Relaxed point defects in ZrPaC2 (R-3m)

Each is one defect in a periodic cell, named by the atoms that it adds and removes. Nearby atoms may have rearranged, and its site needn't be the most stable one. Unless it was free, the lattice is the bulk crystal's, which may come from another functional.

One C vacancy (C31Pa16Zr16), relaxed in r2SCAN:
63
Lattice="6.9348 -4.0038 -5.714 0 8.0076 -5.714 6.9348 4.0038 5.714" pbc="T T T"
Pa 6.935 -0.001 -8.567
Pa 5.226 3.017 -8.601
Pa 8.643 3.017 -8.601
Pa 3.467 6.006 -8.567
Pa 6.935 5.976 -8.601
Pa 10.403 6.006 -8.567
C 6.935 -2.006 -7.1
C 5.216 1.023 -7.084
C 8.654 1.023 -7.084
C 3.494 4.006 -7.084
C 10.376 4.006 -7.084
C 1.73 7.009 -7.1
C 5.212 6.983 -7.084
C 8.657 6.983 -7.084
C 12.14 7.009 -7.1
Zr 6.935 1.881 -5.662
Zr 3.48 2.009 -5.712
Zr 10.39 2.009 -5.712
Zr 5.096 5.065 -5.662
Zr 8.773 5.065 -5.662
Zr 6.935 7.994 -5.712
C 6.935 -0.038 -4.322
C 5.197 3.001 -4.334
C 8.672 3.001 -4.334
C 3.435 6.025 -4.322
C 6.935 6.01 -4.334
C 10.435 6.025 -4.322
Pa 6.935 4.004 -2.878
Pa 5.194 0.988 -2.843
Pa 8.676 0.988 -2.843
Pa 3.453 4.004 -2.843
Pa 10.417 4.004 -2.843
Pa 5.194 7.019 -2.843
Pa 8.676 7.019 -2.843
C 3.472 2.004 -1.373
C 6.935 1.993 -1.388
C 10.398 2.004 -1.373
C 5.193 5.009 -1.388
C 8.676 5.009 -1.388
C 6.935 8.002 -1.373
Zr 3.453 0.017 -0.001
Zr 10.417 0.017 -0.001
Zr 1.741 2.982 -0.001
Zr 5.199 3.001 -0.004
Zr 8.671 3.001 -0.004
Zr 12.129 2.982 -0.001
Zr 6.935 6.009 -0.004
Zr 5.223 9.013 -0.001
Zr 8.647 9.013 -0.001
C 1.728 0.998 1.367
C 5.202 1.007 1.372
C 8.668 1.007 1.372
C 12.141 0.998 1.367
C 3.473 4.001 1.372
C 6.935 4.004 1.366
C 10.397 4.001 1.372
C 5.206 7.003 1.372
C 8.664 7.003 1.372
C 6.935 10.016 1.367
Pa 6.935 2.003 2.847
Pa 5.202 5.004 2.847
Pa 8.668 5.004 2.847
Zr 6.935 4.004 5.693
